Relaxed point defects in BaO (Fm-3m)

Each is one defect in a periodic cell, named by the atoms that it adds and removes. Nearby atoms may have rearranged, and its site needn't be the most stable one. Unless it was free, the lattice is the bulk crystal's, which may come from another functional.

One interstitial Ni atom (Ba27NiO27, charge +2, atomic moments summing to 1.9 μB), relaxed in r2SCAN:
55
Lattice="-8.316 0 8.316 0 8.316 8.316 -8.316 8.316 0" pbc="T T T"
O -2.84 2.707 2.711
Ba -0.064 2.701 2.694
O -5.614 5.47 2.682
Ba -5.577 8.235 2.696
Ba -2.781 5.51 2.771
O -8.386 8.24 2.751
O -5.616 2.677 5.467
Ba -2.785 2.777 5.507
O -8.116 5.511 5.497
Ba -5.509 5.504 5.503
O -5.504 8.254 5.481
Ba -2.764 8.274 5.525
Ba -8.203 8.408 5.486
O -11.088 8.475 5.525
Ba -5.715 10.893 5.508
O -8.369 11.094 5.488
O -2.684 5.626 5.617
Ba -10.488 6.068 6.046
Ba -5.581 2.7 8.234
O -8.392 2.761 8.23
Ba -2.762 5.53 8.25
O -13.861 8.231 8.23
O -8.416 8.196 8.179
O -5.605 11.013 8.23
O -5.506 5.484 8.264
Ba -5.531 8.282 8.287
O -2.801 8.298 8.304
Ba -0.007 8.273 8.27
O -11.128 11.11 8.304
Ba -8.328 11.078 8.3
Ba -2.816 11.092 8.276
O -8.332 13.813 8.292
Ba -8.202 5.49 8.406
Ba -11.113 8.407 8.402
O -11.093 5.53 8.463
Ba -5.688 5.501 10.909
O -5.597 8.23 11.015
O -13.955 10.987 10.985
Ba -11.125 10.983 10.974
O -8.408 11.035 11.028
Ba -5.565 11.043 11.039
O -8.355 5.498 11.089
O -11.124 8.307 11.106
Ba -8.324 8.299 11.078
Ba -2.81 8.281 11.083
Ba -8.301 13.812 11.076
O -11.291 13.735 11.557
Ni -12.137 12.945 13.002
O -11.301 11.474 13.744
O -13.673 13.672 13.696
O -8.321 8.303 13.802
Ba -8.306 11.083 13.809
Ba -16.619 13.833 13.83
Ba -13.83 16.59 13.799
Ba -13.828 13.796 16.588

One interstitial Ni atom (Ba27NiO27, charge +4, atomic moments summing to 3.6 μB), relaxed in r2SCAN:
55
Lattice="-8.316 0 8.316 0 8.316 8.316 -8.316 8.316 0" pbc="T T T"
O -2.713 2.696 2.688
O -5.624 5.6 2.688
Ba -2.787 0.026 2.761
Ba -0.038 2.767 2.764
Ba -2.789 5.528 2.763
O -8.327 8.306 2.777
Ba -5.552 8.276 2.76
Ba -5.551 0.025 5.525
Ba -2.789 2.769 5.526
O -8.261 5.526 5.521
Ba -5.55 5.527 5.525
Ba -0.037 5.531 5.522
O -5.547 8.236 5.523
Ba -8.327 8.307 5.51
Ba -2.786 8.277 5.526
O -11.106 8.374 5.523
O -8.393 11.087 5.523
O -5.623 2.696 5.599
O -2.713 5.601 5.6
Ba -10.849 5.795 5.777
Ba -5.805 10.821 5.777
O -5.547 5.526 8.24
O -11.105 11.087 8.238
O -8.327 2.789 8.301
Ba -5.548 2.767 8.271
Ba -8.325 5.522 8.302
Ba -2.79 5.53 8.274
O -13.852 8.306 8.302
Ba -11.119 8.308 8.301
O -8.328 8.307 8.3
Ba -5.536 8.306 8.302
O -2.803 8.305 8.302
Ba -0.012 8.306 8.3
Ba -8.327 11.091 8.302
Ba -2.791 11.083 8.324
O -8.328 13.83 8.302
Ba -5.548 13.845 8.324
O -11.106 5.526 8.366
O -5.549 11.086 8.367
Ba -5.798 5.785 10.83
Ba -10.853 10.824 10.826
O -8.39 5.526 11.08
O -11.105 8.238 11.08
Ba -8.326 8.307 11.092
O -5.548 8.37 11.08
O -8.263 11.086 11.078
Ba -5.551 11.085 11.079
Ba -8.301 13.845 11.081
O -13.563 11.383 11.383
O -11.396 13.541 11.38
Ni -12.479 12.464 12.47
O -11.396 11.381 13.55
O -13.566 13.542 13.551
O -8.326 8.306 13.825
Ba -8.3 11.084 13.837

One interstitial Ni atom (Ba27NiO27, charge +1, atomic moments summing to 1 μB), relaxed in r2SCAN:
55
Lattice="-8.316 0 8.316 0 8.316 8.316 -8.316 8.316 0" pbc="T T T"
O -2.828 2.715 2.718
Ba -0.058 2.702 2.695
O -5.587 5.47 2.679
Ba -5.556 8.24 2.695
Ba -2.783 5.51 2.757
O -8.371 8.243 2.755
O -5.593 2.677 5.47
Ba -2.784 2.758 5.504
O -8.07 5.5 5.491
Ba -5.487 5.499 5.496
Ba -0.012 5.512 5.506
O -5.506 8.242 5.484
O -11.067 8.446 5.541
Ba -8.215 8.389 5.497
Ba -5.697 10.887 5.511
O -8.374 11.065 5.488
O -2.723 5.625 5.614
Ba -10.496 5.943 5.91
Ba -5.56 2.7 8.239
O -8.377 2.767 8.236
O -13.851 8.239 8.24
O -8.366 8.228 8.21
O -5.596 11.012 8.239
O -5.505 5.487 8.261
Ba -2.764 5.527 8.261
Ba -5.528 8.283 8.288
O -2.788 8.297 8.304
O -11.118 11.114 8.291
Ba -8.337 11.079 8.307
O -8.335 13.823 8.305
O -11.069 5.548 8.436
Ba -8.213 5.503 8.385
Ba -11.089 8.396 8.391
Ba -5.658 5.508 10.927
O -5.586 8.238 11.009
O -13.97 10.964 10.962
O -8.377 11.035 11.024
Ba -5.55 11.037 11.039
O -8.359 5.498 11.058
O -11.113 8.291 11.105
Ba -8.33 8.307 11.082
Ba -11.137 11.079 11.072
Ba -8.292 13.812 11.064
Ba -11.114 16.572 11.085
O -11.249 13.745 11.54
Ni -12.358 13.009 13.103
Ba -11.081 8.299 13.832
O -8.323 8.311 13.811
Ba -8.298 11.073 13.806
O -11.256 11.437 13.754
O -13.942 13.746 13.754
Ba -13.817 16.563 13.798
Ba -8.312 8.274 16.58
Ba -11.123 11.097 16.554
Ba -13.818 13.797 16.555

One interstitial Ni atom (Ba27NiO27, charge +3, atomic moments summing to 2.7 μB), relaxed in r2SCAN:
55
Lattice="-8.316 0 8.316 0 8.316 8.316 -8.316 8.316 0" pbc="T T T"
O -2.714 2.691 2.69
O -5.62 5.605 2.692
Ba -0.039 2.763 2.758
Ba -2.785 5.531 2.76
O -8.327 8.305 2.778
Ba -5.556 8.286 2.758
Ba -2.786 2.765 5.528
O -8.263 5.527 5.519
Ba -5.553 5.53 5.528
Ba -0.038 5.534 5.531
O -5.543 8.245 5.518
Ba -8.325 8.308 5.515
Ba -2.783 8.285 5.531
O -11.11 8.367 5.519
O -8.391 11.086 5.52
O -5.621 2.692 5.597
O -2.716 5.604 5.597
Ba -10.842 5.787 5.79
Ba -5.808 10.831 5.781
O -5.545 5.527 8.241
O -11.107 11.085 8.239
O -8.327 2.782 8.302
Ba -5.554 2.766 8.273
Ba -8.324 5.518 8.301
Ba -2.786 5.531 8.275
O -13.851 8.307 8.302
Ba -11.114 8.308 8.301
O -8.328 8.306 8.301
Ba -5.541 8.307 8.3
O -2.805 8.305 8.303
Ba -0.013 8.305 8.301
Ba -8.326 11.094 8.3
Ba -2.784 11.08 8.327
O -8.328 13.832 8.302
Ba -5.556 13.848 8.326
O -11.109 5.526 8.369
O -5.546 11.085 8.365
Ba -5.81 5.78 10.823
Ba -10.847 10.825 10.82
O -8.391 5.526 11.084
O -11.11 8.243 11.084
Ba -8.326 8.307 11.087
Ba -2.785 8.327 11.076
O -5.545 8.364 11.084
O -8.264 11.084 11.081
Ba -5.553 11.082 11.076
Ba -8.302 13.846 11.076
O -13.566 11.375 11.376
O -11.39 13.558 11.374
Ni -12.476 12.469 12.464
O -11.391 11.373 13.551
O -13.569 13.557 13.552
O -8.325 8.307 13.823
Ba -5.553 8.328 13.844
Ba -8.301 11.083 13.843

One interstitial Ni atom (Ba64NiO64), relaxed in r2SCAN:
129
Lattice="-11.0879 0 11.0879 0 11.0879 11.0879 -11.0879 11.0879 0" pbc="T T T"
Ba -5.539 2.77 2.769
O -2.771 2.772 2.771
Ba -8.311 5.547 2.777
O -5.535 5.536 2.753
Ba -2.769 5.54 2.77
Ba -11.084 8.317 2.769
O -8.319 8.321 2.753
Ba -5.545 8.312 2.776
O -11.086 11.087 2.772
Ba -8.315 11.085 2.77
Ba -8.311 2.778 5.545
O -5.534 2.756 5.534
Ba -2.769 2.77 5.54
Ba -11.08 5.547 5.545
Ba -5.542 5.543 5.542
O -2.753 5.535 5.535
O -11.102 8.322 5.534
Ba -8.314 8.315 5.54
Ba -2.776 8.312 5.545
O -13.868 11.075 5.547
Ba -11.085 11.087 5.539
O -8.32 11.103 5.535
Ba -5.545 11.081 5.545
O -11.073 13.87 5.548
O -8.297 5.559 5.559
O -5.558 8.299 5.558
Ba -11.084 2.77 8.315
O -8.32 2.755 8.32
Ba -5.545 2.777 8.31
O -11.102 5.535 8.32
Ba -8.313 5.542 8.314
Ba -2.777 5.546 8.311
O -5.559 5.559 8.297
O -13.772 8.305 8.304
Ba -11.078 8.312 8.31
O -8.295 8.296 8.295
Ba -5.541 8.315 8.313
O -2.753 8.321 8.32
Ba -13.839 11.105 8.313
O -11.097 11.097 8.318
Ba -8.311 11.078 8.31
O -5.535 11.103 8.32
Ba -2.769 11.085 8.315
O -16.636 11.168 8.309
O -13.847 13.848 8.317
Ba -11.106 13.837 8.314
O -8.303 13.769 8.304
O -11.171 16.637 8.309
Ba -16.481 8.456 8.452
Ba -8.466 16.472 8.466
O -11.085 2.773 11.086
Ba -8.315 2.771 11.084
O -13.869 5.548 11.074
Ba -11.085 5.54 11.085
O -8.32 5.535 11.102
Ba -5.546 5.547 11.079
Ba -13.839 8.315 11.104
O -11.096 8.319 11.095
Ba -8.311 8.311 11.077
O -5.534 8.322 11.101
Ba -2.769 8.316 11.084
O -19.398 11.077 11.076
Ba -16.631 11.107 11.106
O -13.86 11.085 11.083
Ba -11.085 11.086 11.085
O -8.318 11.096 11.096
Ba -5.539 11.087 11.085
O -2.772 11.086 11.086
Ba -8.314 13.837 11.106
O -16.626 13.851 11.095
Ba -13.86 13.86 11.086
O -11.084 13.861 11.084
O -5.548 13.87 11.074
O -13.85 16.627 11.096
Ba -11.108 16.632 11.108
O -11.075 19.399 11.075
O -16.635 8.31 11.165
O -8.309 16.636 11.171
O -13.847 8.318 13.847
Ba -11.105 8.315 13.838
O -8.304 8.305 13.771
O -16.626 11.097 13.849
Ba -8.314 11.106 13.838
Ba -16.631 13.847 13.846
O -8.317 13.848 13.847
O -16.633 16.635 13.786
Ba -13.846 16.632 13.846
O -11.074 5.548 13.869
Ba -13.86 11.087 13.86
O -11.084 11.085 13.859
O -5.547 11.075 13.868
Ba -22.17 13.862 13.862
O -19.399 13.867 13.866
O -13.859 13.86 13.859
Ba -11.087 13.86 13.86
Ba -19.388 16.642 13.875
O -11.096 16.627 13.85
Ba -16.641 19.39 13.875
O -13.866 19.4 13.866
Ba -13.861 22.172 13.861
Ba -8.454 8.459 16.479
Ba -16.518 16.523 16.519
O -11.166 8.311 16.634
O -13.85 11.097 16.626
Ba -11.106 11.108 16.631
O -8.309 11.169 16.636
O -16.633 13.789 16.633
Ba -13.847 13.847 16.631
Ba -19.387 13.878 16.641
O -11.096 13.852 16.626
Ba -22.151 16.645 16.644
O -13.786 16.635 16.633
Ba -13.875 19.39 16.641
Ba -16.643 22.154 16.643
O -19.311 16.716 16.716
O -16.715 19.317 16.715
Ni -18.086 18.053 18.081
O -16.716 16.716 19.312
O -19.316 19.323 19.317
O -11.076 11.077 19.398
Ba -16.641 13.878 19.388
O -13.866 13.867 19.399
Ba -13.874 16.642 19.388
Ba -22.151 19.389 19.387
Ba -19.388 22.155 19.388
Ba -13.861 13.862 22.171
Ba -16.643 16.645 22.152
Ba -19.387 19.389 22.152
Ba -22.17 22.17 22.169
